Relaxed structures from a DFT study of MeSH adsorbed on bare α-Al2O3(0001)

They can include metastable forms and reference structures, such as a clean host or a free molecule. Learned potentials proposed many of the starting structures, and made any amorphous part.

A slab (Al56CH4O84S), relaxed in r2SCAN+rVV10 with the first 35 atoms held:
146
Lattice="12.5758 0 0 -6.2879 10.891 0 0 0 28" pbc="T T F"
Al 0.001 0 5
Al 8.085 1.556 5
Al 3.594 3.112 5
Al -0.897 4.668 5
Al 7.187 6.224 5
Al 2.696 7.78 5
Al -1.796 9.335 5
O 11.002 0.59 5.137
O 1.299 1.069 5.137
O 3.871 1.453 5.137
O 6.511 2.146 5.137
O 9.383 2.625 5.137
O -0.621 3.009 5.137
O 2.019 3.702 5.137
O 4.892 4.181 5.137
O 7.464 4.565 5.137
O -2.472 5.258 5.137
O 0.401 5.737 5.137
O 2.972 6.121 5.137
O 5.612 6.814 5.137
O -4.091 7.293 5.137
O -1.519 7.677 5.137
O 1.121 8.369 5.137
O 3.994 8.848 5.137
O 6.565 9.233 5.137
O -3.37 9.925 5.137
O -0.498 10.404 5.137
O 2.074 10.789 5.137
Al 5.391 1.038 6.002
Al 0.899 2.594 6.002
Al 8.984 4.149 6.002
Al 4.492 5.705 6.002
Al 0.001 7.261 6.002
Al -4.49 8.817 6.002
Al 3.594 10.373 6.002
Al 2.695 0.521 6.284
Al 10.782 2.074 6.284
Al 6.288 3.631 6.284
Al 1.797 5.185 6.284
Al -2.694 6.742 6.283
Al 5.391 8.299 6.284
Al 0.899 9.854 6.283
O 4.277 0.062 7.282
O 6.792 0.561 7.282
O 9.592 0.935 7.283
O -0.216 1.618 7.278
O 2.302 2.116 7.278
O 5.102 2.492 7.284
O 7.869 3.173 7.284
O 10.38 3.674 7.277
O 0.612 4.048 7.279
O 3.383 4.734 7.278
O 5.896 5.229 7.283
O 8.695 5.602 7.282
O -1.114 6.284 7.283
O 1.404 6.786 7.284
O 4.205 7.158 7.284
O 6.972 7.839 7.282
O -3.086 8.338 7.284
O -0.287 8.712 7.284
O 2.479 9.397 7.284
O 4.995 9.896 7.282
O -4.777 10.263 7.277
Al 0.006 0.002 8.174
Al 8.083 1.556 8.179
Al 3.588 3.115 8.175
Al -0.898 4.66 8.173
Al 7.189 6.224 8.179
Al 2.698 7.78 8.18
Al -1.797 9.338 8.179
Al 5.387 1.04 8.581
Al 0.899 2.592 8.607
Al 8.984 4.149 8.578
Al 4.494 5.704 8.576
Al 0 7.258 8.574
Al -4.49 8.818 8.583
Al 3.597 10.375 8.581
O 8.376 0.105 9.481
O 11.173 0.476 9.477
O 1.115 0.958 9.457
O 3.883 1.661 9.48
O 6.682 2.031 9.48
O 9.201 2.539 9.489
O -0.627 3.225 9.455
O 2.21 3.597 9.454
O 4.71 4.098 9.488
O 7.48 4.77 9.482
O -2.306 5.14 9.486
O 0.216 5.65 9.479
O 2.99 6.324 9.487
O 5.782 6.698 9.485
O 8.301 7.2 9.48
O -1.501 7.879 9.487
O 1.288 8.249 9.489
O 3.806 8.757 9.48
O 6.579 9.435 9.48
O -3.198 9.81 9.482
O -0.684 10.315 9.479
Al 2.681 0.534 10.481
Al 10.802 2.076 10.478
Al 6.285 3.629 10.479
Al 1.793 5.164 10.469
Al -2.692 6.738 10.48
Al 5.394 8.306 10.478
Al 0.898 9.858 10.479
Al 0.008 0.018 10.755
Al 8.09 1.557 10.761
Al 3.572 3.106 10.759
Al -0.883 4.649 10.753
Al 7.19 6.226 10.761
Al 2.695 7.776 10.765
Al -1.802 9.344 10.76
O 6.966 0.451 11.623
O 9.611 1.144 11.626
O -0.383 1.54 11.602
O 2.449 2.011 11.612
O 5.103 2.7 11.624
O 7.683 3.079 11.624
O -2.006 3.558 11.645
O 0.635 4.22 11.587
O 3.191 4.634 11.634
O 6.074 5.114 11.623
O 8.709 5.81 11.625
O -1.292 6.178 11.623
O 1.575 6.66 11.631
O 4.217 7.368 11.624
O 6.788 7.749 11.624
O -2.914 8.226 11.624
O -0.279 8.927 11.62
O 2.296 9.304 11.623
O 5.176 9.79 11.62
O -4.769 10.479 11.63
O -2.202 10.865 11.625
Al 5.388 1.041 11.735
Al 8.986 4.148 11.7
Al 4.496 5.705 11.682
Al -0.002 7.264 11.676
Al -4.49 8.82 11.742
Al 3.597 10.374 11.735
Al 0.897 2.584 12.045
H 1.555 4.97 13.727
H -0.524 3.414 14.187
S 0.671 2.833 14.42
C 1.66 4.349 14.616
H 2.691 4.014 14.705
H 1.354 4.859 15.525

A slab (Al56CH4O84S), relaxed in r2SCAN+rVV10 with the first 35 atoms held:
146
Lattice="12.5758 0 0 -6.2879 10.891 0 0 0 28" pbc="T T F"
Al 0.001 0 5
Al 8.085 1.556 5
Al 3.594 3.112 5
Al -0.897 4.668 5
Al 7.187 6.224 5
Al 2.696 7.78 5
Al -1.796 9.335 5
O 11.002 0.59 5.137
O 1.299 1.069 5.137
O 3.871 1.453 5.137
O 6.511 2.146 5.137
O 9.383 2.625 5.137
O -0.621 3.009 5.137
O 2.019 3.702 5.137
O 4.892 4.181 5.137
O 7.464 4.565 5.137
O -2.472 5.258 5.137
O 0.401 5.737 5.137
O 2.972 6.121 5.137
O 5.612 6.814 5.137
O -4.091 7.293 5.137
O -1.519 7.677 5.137
O 1.121 8.369 5.137
O 3.994 8.848 5.137
O 6.565 9.233 5.137
O -3.37 9.925 5.137
O -0.498 10.404 5.137
O 2.074 10.789 5.137
Al 5.391 1.038 6.002
Al 0.899 2.594 6.002
Al 8.984 4.149 6.002
Al 4.492 5.705 6.002
Al 0.001 7.261 6.002
Al -4.49 8.817 6.002
Al 3.594 10.373 6.002
Al 2.695 0.521 6.284
Al 10.782 2.075 6.284
Al 6.289 3.631 6.283
Al 1.796 5.185 6.284
Al -2.694 6.741 6.284
Al 5.391 8.299 6.284
Al 0.899 9.854 6.283
O 4.277 0.06 7.284
O 6.792 0.561 7.284
O 9.594 0.933 7.282
O -0.216 1.618 7.278
O 2.303 2.115 7.279
O 5.102 2.491 7.283
O 7.867 3.173 7.284
O 10.38 3.674 7.277
O 0.612 4.047 7.278
O 3.383 4.734 7.277
O 5.894 5.229 7.282
O 8.694 5.603 7.282
O -1.113 6.286 7.282
O 1.404 6.786 7.283
O 4.204 7.159 7.284
O 6.971 7.839 7.283
O -3.088 8.339 7.284
O -0.287 8.715 7.284
O 2.481 9.397 7.282
O 4.998 9.896 7.284
O -4.777 10.263 7.278
Al 0.006 0.004 8.175
Al 8.088 1.556 8.179
Al 3.588 3.117 8.174
Al -0.898 4.663 8.175
Al 7.186 6.222 8.179
Al 2.696 7.781 8.179
Al -1.796 9.333 8.18
Al 5.388 1.04 8.575
Al 0.898 2.595 8.607
Al 8.984 4.149 8.583
Al 4.491 5.705 8.578
Al 0.001 7.258 8.581
Al -4.492 8.816 8.576
Al 3.598 10.374 8.581
O 8.377 0.103 9.479
O 11.175 0.476 9.48
O 1.113 0.957 9.454
O 3.887 1.657 9.479
O 6.677 2.029 9.486
O 9.198 2.533 9.482
O -0.625 3.224 9.457
O 2.209 3.599 9.455
O 4.707 4.096 9.486
O 7.475 4.772 9.48
O -2.304 5.145 9.48
O 0.216 5.645 9.477
O 2.988 6.323 9.488
O 5.782 6.697 9.482
O 8.3 7.205 9.486
O -1.504 7.885 9.48
O 1.293 8.254 9.481
O 3.809 8.758 9.481
O 6.585 9.432 9.488
O -3.204 9.809 9.488
O -0.686 10.32 9.489
Al 2.678 0.534 10.469
Al 10.801 2.08 10.481
Al 6.284 3.631 10.48
Al 1.788 5.167 10.479
Al -2.688 6.735 10.478
Al 5.39 8.302 10.479
Al 0.903 9.853 10.479
Al 0.007 0.022 10.758
Al 8.095 1.558 10.76
Al 3.57 3.109 10.754
Al -0.886 4.653 10.755
Al 7.187 6.219 10.761
Al 2.693 7.775 10.761
Al -1.799 9.338 10.765
O 6.973 0.447 11.62
O 9.613 1.144 11.625
O -0.38 1.542 11.612
O 2.44 2.009 11.59
O 5.099 2.699 11.623
O 7.683 3.08 11.624
O -2.013 3.559 11.63
O 0.628 4.231 11.603
O 3.188 4.628 11.644
O 6.067 5.112 11.625
O 8.707 5.807 11.624
O -1.295 6.183 11.62
O 1.575 6.665 11.626
O 4.215 7.367 11.624
O 6.782 7.742 11.623
O -2.912 8.223 11.623
O -0.276 8.919 11.624
O 2.298 9.302 11.623
O 5.177 9.79 11.624
O -4.768 10.479 11.633
O -2.205 10.865 11.632
Al 5.394 1.038 11.679
Al 8.986 4.147 11.742
Al 4.489 5.704 11.702
Al 0 7.257 11.735
Al -4.493 8.813 11.676
Al 3.598 10.373 11.732
Al 0.892 2.6 12.045
H 2.576 0.783 13.732
H 2.314 3.349 14.239
S 1.187 2.631 14.425
H 1.125 0.284 14.625
C 1.953 0.99 14.6
H 2.504 0.952 15.536

A slab (Al56CH4O84S), relaxed in r2SCAN+rVV10 with the first 35 atoms held:
146
Lattice="12.5758 0 0 -6.2879 10.891 0 0 0 28" pbc="T T F"
Al 0.001 0 5
Al 8.085 1.556 5
Al 3.594 3.112 5
Al -0.897 4.668 5
Al 7.187 6.224 5
Al 2.696 7.78 5
Al -1.796 9.335 5
O 11.002 0.59 5.137
O 1.299 1.069 5.137
O 3.871 1.453 5.137
O 6.511 2.146 5.137
O 9.383 2.625 5.137
O -0.621 3.009 5.137
O 2.019 3.702 5.137
O 4.892 4.181 5.137
O 7.464 4.565 5.137
O -2.472 5.258 5.137
O 0.401 5.737 5.137
O 2.972 6.121 5.137
O 5.612 6.814 5.137
O -4.091 7.293 5.137
O -1.519 7.677 5.137
O 1.121 8.369 5.137
O 3.994 8.848 5.137
O 6.565 9.233 5.137
O -3.37 9.925 5.137
O -0.498 10.404 5.137
O 2.074 10.789 5.137
Al 5.391 1.038 6.002
Al 0.899 2.594 6.002
Al 8.984 4.149 6.002
Al 4.492 5.705 6.002
Al 0.001 7.261 6.002
Al -4.49 8.817 6.002
Al 3.594 10.373 6.002
Al 2.695 0.521 6.284
Al 10.782 2.075 6.284
Al 6.289 3.631 6.283
Al 1.796 5.185 6.285
Al -2.694 6.741 6.284
Al 5.391 8.299 6.284
Al 0.899 9.853 6.283
O 4.277 0.059 7.284
O 6.792 0.561 7.284
O 9.594 0.933 7.282
O -0.216 1.618 7.278
O 2.303 2.115 7.279
O 5.102 2.49 7.282
O 7.867 3.173 7.284
O 10.379 3.675 7.277
O 0.611 4.047 7.278
O 3.383 4.734 7.276
O 5.894 5.229 7.281
O 8.693 5.603 7.283
O -1.113 6.285 7.283
O 1.403 6.785 7.283
O 4.204 7.16 7.284
O 6.972 7.84 7.283
O -3.088 8.339 7.284
O -0.287 8.715 7.284
O 2.481 9.397 7.282
O 4.998 9.895 7.284
O -4.777 10.263 7.278
Al 0.007 0.005 8.174
Al 8.088 1.556 8.179
Al 3.589 3.118 8.172
Al -0.898 4.662 8.176
Al 7.185 6.223 8.179
Al 2.695 7.78 8.179
Al -1.796 9.332 8.18
Al 5.389 1.039 8.572
Al 0.899 2.596 8.607
Al 8.984 4.15 8.582
Al 4.491 5.706 8.581
Al 0.001 7.256 8.583
Al -4.492 8.816 8.576
Al 3.598 10.373 8.579
O 8.379 0.103 9.48
O 11.174 0.474 9.478
O 1.114 0.956 9.454
O 3.889 1.656 9.479
O 6.676 2.028 9.487
O 9.197 2.534 9.482
O -0.625 3.226 9.456
O 2.21 3.6 9.453
O 4.709 4.094 9.481
O 7.475 4.772 9.481
O -2.304 5.144 9.482
O 0.216 5.643 9.48
O 2.987 6.326 9.485
O 5.783 6.699 9.481
O 8.3 7.205 9.485
O -1.505 7.886 9.48
O 1.293 8.254 9.48
O 3.81 8.76 9.483
O 6.587 9.433 9.492
O -3.206 9.809 9.49
O -0.686 10.32 9.49
Al 2.679 0.537 10.469
Al 10.8 2.082 10.476
Al 6.283 3.633 10.48
Al 1.789 5.165 10.482
Al -2.689 6.735 10.479
Al 5.391 8.302 10.481
Al 0.903 9.851 10.479
Al 0.006 0.024 10.757
Al 8.095 1.558 10.761
Al 3.573 3.114 10.75
Al -0.883 4.651 10.76
Al 7.186 6.222 10.762
Al 2.693 7.772 10.76
Al -1.8 9.336 10.765
O 6.973 0.446 11.619
O 9.614 1.144 11.624
O -0.383 1.548 11.599
O 2.443 2.015 11.582
O 5.1 2.701 11.622
O 7.683 3.081 11.623
O -2.014 3.558 11.632
O 0.629 4.224 11.611
O 3.19 4.631 11.636
O 6.066 5.115 11.626
O 8.706 5.809 11.624
O -1.295 6.182 11.622
O 1.575 6.663 11.626
O 4.215 7.367 11.625
O 6.782 7.745 11.624
O -2.915 8.224 11.624
O -0.277 8.918 11.624
O 2.296 9.299 11.622
O 5.178 9.793 11.626
O -4.77 10.487 11.646
O -2.206 10.865 11.63
Al 5.394 1.04 11.661
Al 8.985 4.149 11.738
Al 4.489 5.706 11.725
Al 0 7.256 11.745
Al -4.494 8.818 11.677
Al 3.595 10.372 11.714
Al 0.899 2.593 12.052
H 2.774 0.748 13.708
H 0.283 1.097 14.296
S 1.01 2.222 14.438
H 3.368 2.264 14.411
C 2.655 1.45 14.531
H 2.771 0.986 15.508

A slab (Al56CH4O84S), relaxed in r2SCAN+rVV10 with the first 35 atoms held:
146
Lattice="12.5758 0 0 -6.2879 10.891 0 0 0 28" pbc="T T F"
Al 0.001 0 5
Al 8.085 1.556 5
Al 3.594 3.112 5
Al -0.897 4.668 5
Al 7.187 6.224 5
Al 2.696 7.78 5
Al -1.796 9.335 5
O 11.002 0.59 5.137
O 1.299 1.069 5.137
O 3.871 1.453 5.137
O 6.511 2.146 5.137
O 9.383 2.625 5.137
O -0.621 3.009 5.137
O 2.019 3.702 5.137
O 4.892 4.181 5.137
O 7.464 4.565 5.137
O -2.472 5.258 5.137
O 0.401 5.737 5.137
O 2.972 6.121 5.137
O 5.612 6.814 5.137
O -4.091 7.293 5.137
O -1.519 7.677 5.137
O 1.121 8.369 5.137
O 3.994 8.848 5.137
O 6.565 9.233 5.137
O -3.37 9.925 5.137
O -0.498 10.404 5.137
O 2.074 10.789 5.137
Al 5.391 1.038 6.002
Al 0.899 2.594 6.002
Al 8.984 4.149 6.002
Al 4.492 5.705 6.002
Al 0.001 7.261 6.002
Al -4.49 8.817 6.002
Al 3.594 10.373 6.002
Al 2.696 0.521 6.284
Al 10.782 2.075 6.284
Al 6.288 3.631 6.284
Al 1.797 5.185 6.284
Al -2.694 6.742 6.284
Al 5.391 8.298 6.283
Al 0.899 9.854 6.283
O 4.277 0.06 7.284
O 6.793 0.56 7.284
O 9.592 0.934 7.283
O -0.217 1.618 7.278
O 2.302 2.115 7.278
O 5.102 2.49 7.282
O 7.869 3.174 7.284
O 10.38 3.675 7.277
O 0.612 4.047 7.278
O 3.382 4.734 7.277
O 5.895 5.229 7.281
O 8.694 5.604 7.284
O -1.114 6.284 7.282
O 1.403 6.785 7.281
O 4.205 7.16 7.284
O 6.972 7.841 7.282
O -3.088 8.339 7.283
O -0.287 8.713 7.282
O 2.482 9.398 7.283
O 4.998 9.896 7.283
O -4.777 10.263 7.277
Al 0.008 0.004 8.171
Al 8.084 1.558 8.179
Al 3.589 3.116 8.175
Al -0.897 4.662 8.175
Al 7.185 6.224 8.178
Al 2.695 7.778 8.178
Al -1.795 9.333 8.179
Al 5.387 1.039 8.58
Al 0.9 2.594 8.607
Al 8.983 4.151 8.579
Al 4.491 5.704 8.582
Al 0.001 7.257 8.58
Al -4.49 8.817 8.575
Al 3.597 10.374 8.575
O 8.381 0.103 9.485
O 11.171 0.473 9.48
O 1.115 0.957 9.453
O 3.883 1.658 9.48
O 6.682 2.03 9.48
O 9.2 2.539 9.486
O -0.626 3.226 9.456
O 2.208 3.597 9.457
O 4.709 4.091 9.48
O 7.477 4.772 9.482
O -2.307 5.141 9.487
O 0.215 5.644 9.476
O 2.986 6.328 9.481
O 5.785 6.699 9.479
O 8.3 7.207 9.485
O -1.504 7.883 9.479
O 1.293 8.254 9.478
O 3.811 8.764 9.487
O 6.584 9.433 9.486
O -3.204 9.808 9.489
O -0.684 10.314 9.482
Al 2.683 0.537 10.48
Al 10.803 2.082 10.477
Al 6.28 3.63 10.477
Al 1.792 5.168 10.477
Al -2.688 6.738 10.479
Al 5.393 8.301 10.48
Al 0.898 9.852 10.478
Al 0.011 0.022 10.748
Al 8.09 1.559 10.762
Al 3.573 3.109 10.758
Al -0.882 4.653 10.756
Al 7.184 6.222 10.761
Al 2.692 7.772 10.76
Al -1.797 9.339 10.761
O 6.967 0.449 11.621
O 9.614 1.146 11.626
O -0.374 1.545 11.594
O 2.449 2.01 11.61
O 5.104 2.699 11.62
O 7.682 3.081 11.623
O -2.008 3.559 11.641
O 0.63 4.231 11.603
O 3.19 4.634 11.63
O 6.065 5.115 11.624
O 8.706 5.811 11.622
O -1.293 6.182 11.622
O 1.575 6.664 11.623
O 4.216 7.367 11.624
O 6.783 7.746 11.624
O -2.909 8.223 11.623
O -0.276 8.919 11.623
O 2.293 9.3 11.619
O 5.181 9.796 11.627
O -4.769 10.48 11.633
O -2.201 10.863 11.627
Al 5.389 1.04 11.727
Al 8.986 4.15 11.704
Al 4.489 5.704 11.739
Al 0 7.258 11.736
Al -4.489 8.815 11.672
Al 3.594 10.371 11.681
Al 0.903 2.602 12.043
H -0.028 0.308 13.833
H -0.631 2.78 14.318
S 0.69 2.534 14.43
H 1.618 0.37 14.485
C 0.599 0.727 14.617
H 0.235 0.487 15.612
